Relaxed point defects in Y4Al2O9 (P21/c)

Each is one defect in a periodic cell, named by the atoms that it adds and removes. Nearby atoms may have rearranged, and its site needn't be the most stable one. Unless it was free, the lattice is the bulk crystal's, which may come from another functional.

O in place of one Y atom (Al16O73Y31, charge -5), loosely relaxed in r2SCAN:
120
Lattice="-3.8337 0 -10.5588 7.373 -10.4701 0.0005 -7.373 -10.4701 -0.0005" pbc="T T T"
O -4.387 -2.815 -10.37
O -8.585 -13.269 -10.175
O -4.778 -13.234 -10.188
O -1.085 -13.176 -10.072
Y -2.911 -12.035 -9.867
Y 0.713 -11.955 -9.851
Y -6.532 -11.857 -9.926
Y -2.924 -1.273 -9.692
O -4.767 -10.389 -9.454
O -8.402 -10.509 -9.395
O 2.664 -10.374 -9.411
O -3.293 -16.003 -9.255
O -1.055 -10.536 -9.346
O -1.029 -7.72 -9.313
O -8.411 -7.612 -9.318
Al -6.718 -7.156 -9.317
Al 0.617 -7.095 -9.319
Al -2.731 -17.598 -9.24
Al -2.667 -7.098 -9.204
O -2.751 -5.391 -8.958
O -6.654 -15.921 -8.747
O -6.197 -5.664 -8.666
Y -4.684 -14.639 -8.431
Y -4.643 -4.194 -8.445
Y -1.052 -4.054 -8.259
O -6.486 -13.216 -8.079
O 1.402 -12.971 -7.985
O -6.324 -8.179 -7.94
O 1.132 -8.009 -7.918
O -3.002 -2.735 -7.92
O -3.519 -12.852 -7.818
O -3.043 -18.456 -7.713
O -3.098 -7.953 -7.734
Y -0.983 -9.357 -7.487
Y -8.326 -9.3 -7.526
Y -4.697 -9.551 -7.347
Y 2.643 -9.497 -7.309
O 4.594 -10.649 -6.869
O -6.594 -10.663 -6.814
O 0.76 -10.582 -6.764
Al -6.731 -12.362 -6.581
Al 0.637 -12.321 -6.572
O -2.731 -10.481 -6.605
O -1.018 -12.811 -6.454
Al -2.651 -12.235 -6.462
Al -2.608 -1.859 -6.46
O -4.635 -15.656 -6.354
O -1.047 -5.311 -6.392
O -0.983 -2.487 -6.388
O -1.051 -15.903 -6.325
Y -6.473 -6.443 -6.296
O -4.544 -5.149 -6.347
Y 0.899 -6.504 -6.172
Y -2.821 -17.038 -5.919
Y -2.869 -6.612 -5.898
O -0.705 -18.564 -5.642
O -0.767 -8.021 -5.633
O -4.939 -7.973 -5.5
O 2.37 -8.031 -5.442
O -6.185 -12.956 -5.044
O 1.161 -12.994 -5.037
O -3.122 -12.91 -4.9
O -3.02 -2.468 -4.891
Y -0.955 -14.356 -4.761
Y -0.941 -3.926 -4.592
Y -4.669 -14.457 -4.381
Y 2.708 -14.479 -4.342
O 0.851 -15.77 -4.128
O -2.791 -15.656 -4.123
O 0.84 -5.319 -4.125
O -2.712 -5.21 -4.118
Al -1.135 -19.053 -4.031
O -2.798 -18.485 -4.038
Al -1.156 -8.62 -4.032
O -2.805 -8.006 -3.997
Al -4.467 -8.569 -3.931
Al 2.926 -8.62 -3.898
O -4.62 -10.274 -3.66
O 2.778 -10.313 -3.61
O -8.345 -10.231 -3.468
O -0.979 -10.248 -3.443
Y -6.434 -11.492 -3.223
Y 0.939 -11.693 -3.067
O -0.924 -12.943 -3.009
Y 4.532 -11.662 -2.978
Y -2.806 -11.648 -3.037
O 2.738 -12.898 -2.776
O -0.749 -2.508 -2.819
O -0.653 -18.125 -2.628
O -4.959 -12.987 -2.593
O -0.635 -7.685 -2.648
O -4.865 -7.707 -2.443
O 2.543 -7.749 -2.409
Y -2.706 -16.849 -2.247
Y -2.758 -6.375 -2.232
Y 0.848 -16.578 -1.967
Y 0.884 -6.244 -2.017
O 2.859 -15.487 -1.764
O -1.081 -15.512 -1.634
O -0.992 -5.065 -1.63
O 2.839 -5.061 -1.642
Al -0.916 -13.775 -1.361
O 0.887 -13.485 -1.288
O -2.714 -13.199 -1.321
Al -1.182 -3.368 -1.331
Al -4.327 -13.851 -1.21
Al 2.719 -13.787 -1.189
O 4.565 -13.265 -1.203
O -6.398 -10.591 -1.136
O 0.987 -10.509 -1.111
O -2.847 -10.402 -1.141
O 4.534 -10.426 -1.084
Y -0.888 -19.727 -0.896
Y -0.879 -9.25 -0.9
Y 2.73 -9.179 -0.592
Y -4.667 -9.107 -0.636
O -2.539 -7.697 -0.392
O 4.882 -7.662 -0.357
O 0.704 -18.337 -0.225
O 0.619 -7.691 -0.188

O in place of one Y atom (Al16O73Y31, charge -2, atomic moments summing to 0.9 μB), loosely relaxed in r2SCAN:
120
Lattice="-3.8337 0 -10.5588 7.373 -10.4701 0.0005 -7.373 -10.4701 -0.0005" pbc="T T T"
O -4.525 -13.31 -10.369
O -4.435 -2.763 -10.4
O -1.436 -13.376 -10.261
O -8.648 -13.261 -10.149
Y 0.972 -11.799 -10.032
Y -6.561 -11.793 -9.934
Y -3.029 -11.792 -9.828
O -1.038 -10.323 -9.766
Y -2.907 -1.239 -9.675
O -8.36 -10.522 -9.43
O -4.791 -10.419 -9.399
O 2.626 -10.411 -9.356
Al -6.773 -7.062 -9.365
Al 0.587 -7.095 -9.326
Al -2.659 -17.545 -9.195
O -8.4 -7.707 -9.246
O -1.05 -7.64 -9.235
Al -2.686 -7.096 -9.202
O -2.82 -15.844 -8.93
O -6.652 -5.386 -8.888
O -0.901 -11.314 -8.757
O -2.803 -5.402 -8.778
O -6.621 -15.917 -8.691
Y -4.694 -14.682 -8.483
Y -4.685 -4.212 -8.511
Y -1.091 -14.493 -8.319
Y -1.068 -4.074 -8.267
O -6.366 -13.175 -8.123
O 1.057 -13.181 -8.128
O -6.201 -7.954 -7.977
O -3.225 -13.133 -7.902
O 1.109 -8.042 -7.932
O -3.165 -2.727 -7.91
O -3.117 -18.42 -7.739
O -3.083 -7.981 -7.711
Y -8.354 -9.313 -7.54
Y -1 -9.216 -7.518
Y -4.736 -9.464 -7.306
Y 2.632 -9.469 -7.252
O 4.601 -10.653 -6.981
O -6.628 -10.625 -6.912
O -2.799 -10.571 -6.818
O 0.744 -10.618 -6.791
Al -6.756 -12.327 -6.627
Al 0.607 -12.344 -6.647
O -1.093 -15.752 -6.455
O -1.03 -12.961 -6.537
Al -2.651 -12.274 -6.483
O -1.01 -2.493 -6.501
Al -2.642 -1.853 -6.484
O -4.63 -15.607 -6.398
O -1.052 -5.28 -6.397
O -4.681 -5.147 -6.424
Y -6.528 -6.476 -6.201
Y 0.894 -6.458 -6.208
Y -2.889 -6.5 -5.998
Y -2.886 -17.057 -5.897
O -0.818 -18.461 -5.721
O -0.745 -8.005 -5.702
O -5.06 -8.003 -5.487
O 2.437 -7.954 -5.501
O 1.127 -12.97 -5.105
O -6.193 -12.901 -5.088
O -3.054 -12.907 -4.889
O -3.083 -2.447 -4.908
Y -0.988 -14.387 -4.633
Y -0.953 -3.904 -4.604
Y -4.717 -14.435 -4.388
Y 2.649 -14.443 -4.377
O 0.788 -15.788 -4.199
O 0.812 -5.276 -4.169
O -2.783 -5.159 -4.179
Al -1.167 -19.146 -4.135
O -2.805 -15.66 -4.113
Al -1.204 -8.623 -4.126
O -2.829 -7.957 -4.142
O -2.794 -18.504 -4.012
Al -4.459 -8.585 -3.967
O -8.405 -10.392 -3.943
Al 2.904 -8.575 -3.919
O -1.086 -10.318 -3.776
O 2.747 -10.293 -3.809
O -4.592 -10.29 -3.687
Y 0.882 -11.446 -3.307
Y -6.493 -11.441 -3.234
Y 4.51 -11.559 -3.071
Y -2.84 -11.593 -3.042
O -0.772 -12.974 -2.874
O -0.765 -2.48 -2.852
O -0.538 -18.367 -2.706
O 2.436 -12.899 -2.664
O -0.692 -7.774 -2.681
O -4.991 -12.956 -2.61
O 2.479 -7.587 -2.575
O -4.812 -7.728 -2.476
Y -2.758 -6.4 -2.326
Y -2.891 -16.939 -2.213
Y 0.821 -16.742 -2.118
Y 0.861 -6.293 -2.021
O 2.769 -15.496 -1.871
O -1.033 -15.537 -1.731
O -1.04 -5.049 -1.718
O 2.781 -5.041 -1.598
Al -1.182 -13.847 -1.4
Al -1.16 -3.359 -1.39
Al 2.919 -13.855 -1.283
O -2.807 -13.191 -1.268
Al -4.441 -13.829 -1.202
O 4.564 -13.279 -1.228
O 0.619 -10.765 -1.209
O 4.964 -10.547 -1.236
O -2.807 -10.359 -1.157
O -6.402 -10.502 -1.119
Y -0.874 -19.585 -0.773
Y -0.86 -9.144 -0.819
Y -4.636 -9.078 -0.655
O -2.63 -7.633 -0.43
O 5.098 -7.435 -0.311
O 0.755 -18.108 -0.229
O 0.324 -7.443 -0.108

O in place of one Y atom (Al16O73Y31, charge -4, atomic moments summing to 0.9 μB), loosely relaxed in r2SCAN:
120
Lattice="-3.8337 0 -10.5588 7.373 -10.4701 0.0005 -7.373 -10.4701 -0.0005" pbc="T T T"
O -4.417 -2.802 -10.363
O -8.601 -13.274 -10.176
O -4.635 -13.242 -10.248
O -1.121 -13.159 -10.063
Y -6.523 -11.84 -9.919
Y -2.876 -11.916 -9.762
Y 0.725 -11.94 -9.845
Y -2.931 -1.279 -9.678
O -8.379 -10.53 -9.403
O -4.742 -10.398 -9.444
O 2.641 -10.385 -9.414
O -3.266 -16.004 -9.284
O -1.044 -10.517 -9.333
O -1.026 -7.709 -9.306
O -8.408 -7.63 -9.329
Al -6.719 -7.159 -9.321
Al 0.623 -7.088 -9.323
Al -2.723 -17.604 -9.249
Al -2.669 -7.096 -9.201
O -2.761 -5.388 -8.957
O -6.633 -15.912 -8.754
O -6.211 -5.662 -8.664
Y -4.641 -14.647 -8.432
Y -4.655 -4.193 -8.441
Y -1.054 -4.058 -8.262
O -6.462 -13.212 -8.103
O 1.383 -12.967 -7.995
O -6.325 -8.182 -7.943
O 1.134 -8.008 -7.924
O -3.014 -2.742 -7.906
O -3.53 -12.829 -7.793
O -3.043 -18.456 -7.72
O -3.1 -7.947 -7.729
Y -8.324 -9.31 -7.529
Y -0.971 -9.329 -7.47
Y -4.703 -9.534 -7.317
Y 2.644 -9.493 -7.312
O 4.592 -10.657 -6.884
O -6.591 -10.672 -6.823
O 0.758 -10.573 -6.736
Al -6.728 -12.371 -6.59
Al 0.632 -12.315 -6.581
O -2.721 -10.477 -6.614
O -1.019 -12.815 -6.455
O -4.616 -15.642 -6.365
Al -2.647 -12.226 -6.437
O -1.048 -5.304 -6.394
O -0.987 -2.488 -6.387
Al -2.618 -1.863 -6.445
O -1.048 -15.889 -6.326
Y -6.482 -6.445 -6.302
O -4.563 -5.136 -6.335
Y 0.909 -6.485 -6.189
Y -2.81 -17.037 -5.926
Y -2.877 -6.588 -5.903
O -0.709 -18.573 -5.648
O -0.764 -7.996 -5.639
O -4.95 -7.976 -5.5
O 2.373 -8.018 -5.456
O -6.182 -12.963 -5.047
O 1.169 -12.967 -5.044
O -3.094 -12.91 -4.873
O -3.052 -2.45 -4.861
Y -0.953 -14.363 -4.758
Y -0.936 -3.93 -4.591
Y -4.665 -14.46 -4.375
Y 2.677 -14.484 -4.334
O 0.844 -15.77 -4.114
O -2.784 -15.653 -4.126
O 0.843 -5.32 -4.128
O -2.726 -5.193 -4.109
Al -1.142 -19.072 -4.039
O -2.796 -18.479 -4.047
Al -1.166 -8.595 -4.046
O -2.813 -7.992 -4.007
Al -4.469 -8.57 -3.933
Al 2.932 -8.607 -3.918
O -4.611 -10.277 -3.659
O 2.789 -10.311 -3.664
O -8.386 -10.258 -3.478
O -0.991 -10.236 -3.491
Y -6.44 -11.492 -3.225
Y 0.919 -11.543 -3.206
O -0.858 -12.93 -2.969
Y 4.506 -11.665 -2.964
Y -2.818 -11.643 -3.028
O -0.756 -2.507 -2.817
O 2.576 -12.915 -2.68
O -0.651 -18.154 -2.632
O -4.933 -12.966 -2.596
O -0.637 -7.692 -2.646
O 2.538 -7.764 -2.419
O -4.867 -7.718 -2.441
Y -2.715 -16.867 -2.264
Y -2.751 -6.387 -2.233
Y 0.846 -16.619 -1.957
Y 0.885 -6.247 -2.023
O -1.092 -15.534 -1.655
O 2.875 -15.519 -1.724
O 2.836 -5.055 -1.67
O -0.988 -5.068 -1.629
Al -0.977 -13.806 -1.389
O -2.713 -13.211 -1.285
Al -1.174 -3.372 -1.332
Al -4.339 -13.851 -1.208
O 0.896 -13.642 -1.232
O 4.56 -13.275 -1.217
Al 2.794 -13.839 -1.129
O -6.404 -10.601 -1.134
O 0.988 -10.529 -1.138
O -2.827 -10.411 -1.139
O 4.516 -10.433 -1.09
Y -0.895 -19.739 -0.896
Y -0.872 -9.245 -0.895
Y 2.732 -9.159 -0.59
Y -4.663 -9.119 -0.641
O -2.529 -7.706 -0.393
O 4.867 -7.67 -0.364
O 0.7 -18.354 -0.227
O 0.634 -7.702 -0.189

O in place of one Al atom (Al15O73Y32, charge +1, atomic moments summing to 1.7 μB), loosely relaxed in r2SCAN:
120
Lattice="-3.8337 0 -10.5588 7.373 -10.4701 0.0005 -7.373 -10.4701 -0.0005" pbc="T T T"
O -4.412 -2.8 -10.351
O -4.453 -13.22 -10.329
O -8.65 -13.29 -10.159
O -1.294 -13.276 -10.174
Y -6.527 -11.796 -9.902
Y 0.82 -11.834 -9.905
Y -2.9 -1.28 -9.671
Y -2.925 -11.73 -9.648
O 2.586 -10.442 -9.466
O -0.975 -10.559 -9.399
O -8.343 -10.544 -9.424
O -4.751 -10.384 -9.428
O -8.427 -7.737 -9.309
Al -6.792 -7.092 -9.331
Al 0.646 -7.119 -9.29
Al -2.699 -17.604 -9.177
O -0.998 -7.744 -9.244
Al -2.64 -7.117 -9.199
O -2.811 -15.894 -8.909
O -6.648 -5.419 -8.862
O -2.798 -5.419 -8.928
O -6.626 -15.932 -8.733
Y -4.674 -14.704 -8.486
Y -4.682 -4.248 -8.499
Y -1.078 -14.555 -8.291
Y -1.085 -4.068 -8.291
O -6.346 -13.205 -8.106
O 1.035 -13.209 -8.11
O -3.171 -13.224 -7.881
O -6.276 -7.99 -7.917
O 1.192 -8.005 -7.875
O -3.146 -2.792 -7.894
O -3.111 -18.446 -7.674
O -3.092 -7.966 -7.726
Y -8.338 -9.324 -7.53
Y -0.968 -9.344 -7.502
Y 2.673 -9.587 -7.411
Y -4.739 -9.462 -7.305
O 4.616 -10.709 -7.08
O -2.788 -10.661 -6.977
O 0.769 -10.666 -6.909
O -6.61 -10.649 -6.865
Al -6.74 -12.359 -6.611
Al 0.629 -12.365 -6.618
O -1.011 -12.963 -6.514
Al -2.647 -12.326 -6.471
O -1.002 -2.511 -6.478
Al -2.635 -1.879 -6.494
O -1.043 -15.768 -6.408
O -4.641 -15.713 -6.363
O -1.071 -5.293 -6.412
O -4.665 -5.162 -6.381
Y 0.806 -6.429 -6.217
Y -6.503 -6.502 -6.131
Y -2.814 -17.011 -5.881
Y -2.9 -6.559 -5.932
O -0.768 -8.019 -5.679
O -0.842 -18.504 -5.645
O -4.979 -7.995 -5.467
O 2.187 -8.297 -5.405
O -6.2 -12.946 -5.061
O 1.136 -12.938 -5.048
O -3.058 -12.881 -4.867
O -3.093 -2.372 -4.882
Y -0.934 -14.346 -4.625
Y -0.934 -3.909 -4.611
O 2.638 -10.307 -4.449
Y -4.683 -14.453 -4.342
Y 2.665 -14.441 -4.347
O 2.043 -9.077 -4.301
O 0.815 -5.319 -4.177
O 0.808 -15.768 -4.132
O -2.721 -15.568 -4.115
Al -1.178 -8.605 -4.08
O -2.76 -5.137 -4.138
Al -1.323 -19.056 -4.048
O -2.951 -18.344 -4.039
O -2.807 -7.944 -4.034
Al -4.444 -8.561 -3.913
O -4.58 -10.264 -3.65
O -1.061 -10.295 -3.658
O -8.449 -10.256 -3.586
Y -6.449 -11.431 -3.26
Y 0.824 -11.486 -3.221
Y 4.634 -11.675 -2.999
Y -2.87 -11.6 -3.01
O -0.715 -12.968 -2.798
O -0.765 -2.461 -2.831
O -0.696 -18.18 -2.657
O -0.627 -7.741 -2.661
O -4.946 -12.894 -2.605
O 2.503 -12.797 -2.62
O -4.835 -7.712 -2.419
Y -2.729 -16.862 -2.282
O 2.725 -7.662 -2.311
Y -2.75 -6.368 -2.269
Y 0.876 -6.242 -2.097
Y 0.848 -16.708 -2.035
O 2.778 -15.427 -1.822
O 2.786 -4.991 -1.786
O -0.969 -5.05 -1.685
O -0.989 -15.524 -1.556
Al -1.144 -13.824 -1.316
Al -1.111 -3.361 -1.342
Al -4.421 -13.819 -1.216
Al 2.95 -13.791 -1.233
O -2.778 -13.199 -1.235
O 4.616 -13.238 -1.218
O 0.999 -10.498 -1.175
O 4.514 -10.412 -1.178
O -6.413 -10.527 -1.135
O -2.791 -10.368 -1.138
Y -0.893 -19.669 -0.904
Y -0.866 -9.169 -0.856
Y -4.643 -9.136 -0.643
Y 2.784 -9.116 -0.584
O -2.509 -7.619 -0.379
O 4.877 -7.662 -0.337
O 0.619 -18.18 -0.182
O 0.729 -7.684 -0.23

O in place of one Al atom (Al15O73Y32, charge +3, atomic moments summing to 1.7 μB), loosely relaxed in r2SCAN:
120
Lattice="-3.8337 0 -10.5588 7.373 -10.4701 0.0005 -7.373 -10.4701 -0.0005" pbc="T T T"
O -4.412 -13.248 -10.362
O -4.457 -2.803 -10.341
O -1.269 -13.287 -10.151
Y -6.231 -11.847 -9.875
Y 0.728 -11.815 -9.91
O -8.436 -12.301 -9.713
Y -2.852 -11.73 -9.648
Y -3.232 -1.218 -9.536
O -8.384 -10.885 -9.436
O -1 -10.517 -9.441
O -4.658 -10.361 -9.431
O 2.447 -10.344 -9.403
O -8.413 -8.012 -9.385
Al -6.821 -7.18 -9.368
Al 0.585 -7.078 -9.366
O -1.04 -7.735 -9.348
Al -2.635 -17.692 -9.225
Al -2.655 -7.068 -9.25
O -2.743 -5.341 -9.071
O -2.737 -15.979 -8.932
O -6.648 -15.872 -8.89
O -6.682 -5.507 -8.848
Y -4.632 -14.767 -8.545
Y -4.699 -4.299 -8.519
Y -1.062 -14.585 -8.284
Y -1.044 -4.063 -8.254
O -6.261 -13.266 -8.062
O 1.042 -13.216 -8.108
O -3.165 -13.256 -7.883
O -6.301 -8.041 -7.933
O 1.113 -7.963 -7.947
O -3.146 -2.841 -7.896
O -3.098 -7.898 -7.755
O -3.045 -18.498 -7.71
Y -0.979 -9.309 -7.561
Y -8.321 -9.358 -7.477
Y -4.703 -9.446 -7.342
Y 2.581 -9.442 -7.269
O 4.545 -10.738 -7.132
O -6.58 -10.684 -6.996
O -2.771 -10.662 -6.996
O 0.729 -10.644 -6.867
Al -6.694 -12.369 -6.607
Al 0.616 -12.357 -6.621
O -4.632 -15.675 -6.451
O -1.018 -12.991 -6.491
Al -2.646 -12.329 -6.48
O -1.072 -5.275 -6.459
O -0.974 -2.484 -6.484
Al -2.636 -1.899 -6.505
O -1.037 -15.806 -6.4
O -4.646 -5.211 -6.423
Y -6.482 -6.528 -6.177
Y 0.85 -6.502 -6.19
Y -2.852 -17.058 -5.977
Y -2.872 -6.58 -5.922
O -0.761 -18.57 -5.699
O -0.8 -8.022 -5.697
O -5.015 -8.096 -5.469
O 2.359 -7.985 -5.471
O 1.142 -12.938 -5.06
O -6.16 -12.845 -5.004
O -3.065 -2.404 -4.89
O -3.1 -12.829 -4.849
Y -4.669 -14.483 -4.567
Y -0.922 -14.384 -4.635
Y -0.978 -3.9 -4.608
Y 2.667 -14.44 -4.404
O -2.774 -15.632 -4.152
O 0.823 -5.264 -4.19
Al -1.175 -19.092 -4.087
O -2.803 -18.455 -4.094
O 0.825 -15.777 -4.147
Al -1.193 -8.62 -4.103
O -2.769 -5.165 -4.149
O -2.834 -8.013 -4.045
Al -4.467 -8.616 -3.912
Al 2.91 -8.516 -3.913
O -8.406 -10.29 -3.606
O -1.039 -10.281 -3.578
O 2.761 -10.21 -3.581
O -4.616 -10.285 -3.375
Y 0.928 -11.457 -3.227
Y -6.574 -11.438 -3.189
Y -2.763 -11.576 -2.991
Y 4.473 -11.613 -3.009
O -0.768 -12.97 -2.808
O -0.748 -2.498 -2.82
O -0.678 -18.177 -2.679
O -0.652 -7.724 -2.703
O 2.434 -12.939 -2.618
O -5.035 -13.193 -2.493
O -4.861 -7.72 -2.445
O 2.595 -7.564 -2.444
Y -2.623 -16.912 -2.328
Y -2.789 -6.382 -2.263
Y 0.755 -6.258 -2.091
Y 0.879 -16.701 -2.033
O 2.712 -4.826 -1.872
O 2.802 -15.51 -1.705
O -1.011 -15.542 -1.594
O -1.047 -5.05 -1.65
O -4.95 -14.037 -1.432
Al -1.156 -13.853 -1.338
Al -1.168 -3.353 -1.341
Al 2.949 -13.846 -1.209
O 4.58 -13.194 -1.233
O -2.748 -13.067 -1.22
O 4.527 -10.385 -1.15
O -6.505 -10.579 -1.061
O 0.964 -10.522 -1.13
O -2.77 -10.396 -1.051
Y -0.951 -19.649 -0.856
Y -0.862 -9.168 -0.881
Y -4.693 -9.229 -0.831
Y 2.718 -9.106 -0.69
O -2.525 -7.648 -0.425
O 4.836 -7.619 -0.417
O 0.636 -18.199 -0.232
O 0.644 -7.655 -0.248

O in place of one Al atom (Al15O73Y32, charge -1), loosely relaxed in r2SCAN:
120
Lattice="-3.8337 0 -10.5588 7.373 -10.4701 0.0005 -7.373 -10.4701 -0.0005" pbc="T T T"
O -4.348 -13.355 -10.364
O -4.43 -2.79 -10.339
O -1.273 -13.284 -10.154
Y -6.707 -11.892 -9.967
Y 0.819 -11.786 -9.882
O -8.543 -13.056 -9.761
Y -2.959 -11.764 -9.682
Y -2.873 -1.304 -9.656
O -1.02 -10.54 -9.432
O -8.418 -10.41 -9.429
O -4.751 -10.402 -9.428
O 2.585 -10.388 -9.419
O -1.046 -7.726 -9.359
Al 0.597 -7.105 -9.354
O -8.411 -7.672 -9.334
Al -6.773 -7.069 -9.349
Al -2.678 -17.573 -9.213
Al -2.682 -7.104 -9.228
O -2.808 -5.396 -8.977
O -2.796 -15.882 -8.9
O -6.612 -15.926 -8.812
O -6.617 -5.414 -8.83
Y -4.667 -14.69 -8.518
Y -4.674 -4.216 -8.498
Y -1.07 -14.536 -8.28
Y -1.045 -4.082 -8.312
O -6.248 -13.197 -8.061
O 0.987 -13.21 -8.117
O -6.25 -7.993 -7.956
O 1.099 -8.028 -7.957
O -3.129 -13.223 -7.868
O -3.286 -2.703 -7.805
O -3.088 -18.454 -7.745
O -3.082 -7.967 -7.743
Y -0.983 -9.324 -7.558
Y -8.34 -9.308 -7.547
Y -4.749 -9.494 -7.348
Y 2.637 -9.482 -7.322
O -2.783 -10.653 -6.928
O 0.75 -10.654 -6.922
O -6.632 -10.638 -6.854
O 4.611 -10.627 -6.888
Al -6.731 -12.352 -6.609
Al 0.633 -12.352 -6.622
O -1.001 -2.508 -6.507
O -1.027 -15.786 -6.428
O -4.636 -15.683 -6.411
O -0.999 -12.965 -6.445
Al -2.64 -12.325 -6.443
O -1.079 -5.336 -6.408
O -4.632 -5.196 -6.4
Al -2.63 -1.841 -6.448
Y -6.476 -6.511 -6.182
Y 0.859 -6.517 -6.202
Y -2.842 -17.055 -5.971
Y -2.87 -6.596 -5.926
O -0.763 -18.5 -5.674
O -0.782 -8.069 -5.684
O -4.996 -8.054 -5.479
O 2.361 -8.031 -5.475
O 1.236 -12.9 -5.093
O -6.201 -12.931 -5.048
O -3.078 -12.91 -4.85
O -3.016 -2.422 -4.84
Y -0.935 -14.398 -4.606
Y -0.96 -3.912 -4.635
Y -4.684 -14.51 -4.446
Y 2.693 -14.435 -4.397
O 0.851 -15.771 -4.159
O -2.726 -15.674 -4.197
O 0.775 -5.325 -4.206
Al -1.173 -19.086 -4.082
O -2.811 -18.457 -4.068
Al -1.186 -8.648 -4.081
O -2.776 -5.18 -4.142
O -2.825 -8.018 -4.047
Al -4.462 -8.64 -3.928
Al 2.914 -8.554 -3.915
O -8.39 -10.28 -3.581
O -4.61 -10.342 -3.614
O -1.024 -10.314 -3.597
O 2.788 -10.245 -3.567
Y -6.497 -11.479 -3.217
Y 0.923 -11.477 -3.232
Y 4.518 -11.622 -2.986
O -0.667 -13.006 -2.863
Y -2.818 -11.667 -2.932
O -0.755 -2.501 -2.824
O -0.674 -18.167 -2.671
O -0.657 -7.736 -2.683
O -5.02 -13.144 -2.596
O 2.47 -12.938 -2.611
O -4.867 -7.725 -2.472
O 2.555 -7.645 -2.436
Y -2.671 -16.863 -2.308
Y -2.771 -6.407 -2.281
Y 0.865 -16.683 -2.055
O -4.636 -15.418 -2.141
Y 0.783 -6.221 -2.084
O -1.023 -15.509 -1.682
O 2.816 -15.508 -1.696
O -5.14 -14.157 -1.562
O -1.061 -5.056 -1.64
Al -1.175 -13.799 -1.356
O -2.716 -13.032 -1.257
Al -1.134 -3.354 -1.332
Al 2.971 -13.841 -1.196
O 4.605 -13.19 -1.204
O -2.857 -10.298 -1.154
O -6.442 -10.531 -1.139
O 0.941 -10.532 -1.133
O 4.555 -10.375 -1.126
Y -0.889 -19.669 -0.852
Y -0.917 -9.21 -0.84
Y 2.702 -9.143 -0.682
Y -4.661 -9.112 -0.65
O -2.519 -7.609 -0.395
O 4.853 -7.617 -0.409
O 0.613 -18.132 -0.21
O 0.616 -7.672 -0.226

O in place of one Al atom (Al15O73Y32, charge -3), loosely relaxed in r2SCAN:
120
Lattice="-3.8337 0 -10.5588 7.373 -10.4701 0.0005 -7.373 -10.4701 -0.0005" pbc="T T T"
O -4.251 -13.377 -10.375
O -4.421 -2.799 -10.373
O -1.244 -13.242 -10.164
Y -6.755 -11.847 -9.965
Y 0.802 -11.767 -9.914
O -8.589 -13.059 -9.784
Y -2.961 -11.743 -9.695
Y -2.904 -1.285 -9.728
O -1.018 -10.518 -9.402
O -8.464 -10.383 -9.423
O -4.772 -10.401 -9.43
O 2.57 -10.374 -9.447
Al 0.617 -7.121 -9.353
O -1.047 -7.688 -9.306
O -8.414 -7.643 -9.328
Al -6.771 -7.057 -9.348
Al -2.683 -17.548 -9.218
Al -2.698 -7.102 -9.196
O -2.78 -15.846 -8.97
O -6.526 -15.947 -8.823
O -6.615 -5.402 -8.819
O -2.856 -5.411 -8.843
Y -4.636 -14.676 -8.505
Y -4.689 -4.165 -8.498
Y -0.968 -4.164 -8.445
Y -1.072 -14.51 -8.289
O 0.952 -13.196 -8.155
O -6.256 -13.199 -8.124
O -3.109 -13.197 -7.881
O -6.257 -7.979 -7.95
O 1.101 -8.03 -7.938
O -3.493 -2.512 -7.809
O -3.091 -18.407 -7.742
O -3.078 -7.983 -7.714
Y -8.36 -9.273 -7.539
Y -0.969 -9.3 -7.525
Y -4.757 -9.486 -7.338
Y 2.658 -9.476 -7.339
O -6.651 -10.65 -6.893
O -2.789 -10.634 -6.916
O 0.772 -10.642 -6.921
O 4.645 -10.551 -6.8
Al -6.787 -12.37 -6.679
O -1.064 -2.523 -6.657
Al 0.657 -12.342 -6.643
O -0.98 -12.933 -6.475
Al -2.621 -12.307 -6.454
O -1.042 -5.322 -6.461
Al -2.661 -1.799 -6.473
O -1.058 -15.757 -6.438
O -4.618 -15.651 -6.409
O -4.652 -5.147 -6.397
Y -6.505 -6.465 -6.183
Y 0.904 -6.473 -6.168
Y -2.867 -6.529 -5.969
Y -2.892 -17.013 -5.901
O -0.789 -18.474 -5.655
O -0.731 -8.055 -5.658
O -5.009 -7.969 -5.508
O 2.423 -8.008 -5.514
O -6.311 -12.987 -5.124
O 1.239 -12.9 -5.111
O -3.021 -12.921 -4.879
O -2.987 -2.433 -4.869
Y -0.934 -3.875 -4.696
Y -0.979 -14.355 -4.615
Y 2.687 -14.419 -4.389
O 0.835 -15.752 -4.158
O -2.717 -15.638 -4.151
Y -4.705 -14.398 -4.229
O 0.768 -5.307 -4.191
O -2.766 -5.153 -4.159
Al -1.201 -19.051 -4.057
Al -1.19 -8.61 -4.062
O -2.821 -7.951 -4.101
O -2.84 -18.425 -3.991
Al 2.915 -8.634 -3.966
Al -4.466 -8.536 -3.957
O 2.808 -10.351 -3.786
O -4.629 -10.222 -3.703
O -1.012 -10.261 -3.539
O -8.448 -10.24 -3.536
Y -6.42 -11.481 -3.257
Y 0.907 -11.47 -3.244
Y 4.532 -11.617 -3.027
O -0.641 -13.035 -2.854
Y -2.984 -11.694 -2.918
O -0.749 -2.507 -2.857
O -4.878 -12.798 -2.808
O -0.627 -18.16 -2.671
O 2.47 -12.922 -2.621
O -0.721 -7.694 -2.643
O 2.383 -7.883 -2.488
O -4.845 -7.66 -2.473
Y -2.731 -6.382 -2.286
Y -2.784 -16.802 -2.201
O 2.761 -5.057 -2.169
Y 0.835 -16.652 -2.047
Y 0.861 -6.252 -2.03
O 2.816 -15.48 -1.706
O -1.053 -15.519 -1.612
O -1.025 -5.064 -1.602
Al -1.127 -3.356 -1.367
Al -1.157 -13.793 -1.336
Al 2.973 -13.817 -1.206
O 4.615 -13.194 -1.226
O -2.679 -13.013 -1.186
O -6.432 -10.495 -1.157
O 4.5 -10.385 -1.154
O 0.954 -10.536 -1.136
O -2.909 -10.274 -1.147
Y -0.899 -19.681 -0.931
Y -0.937 -9.227 -0.89
O 2.797 -5.67 -0.828
Y -4.688 -9.067 -0.656
Y 2.695 -9.092 -0.635
O 4.858 -7.715 -0.38
O -2.528 -7.598 -0.391
O 0.612 -18.138 -0.209
O 0.577 -7.728 -0.157
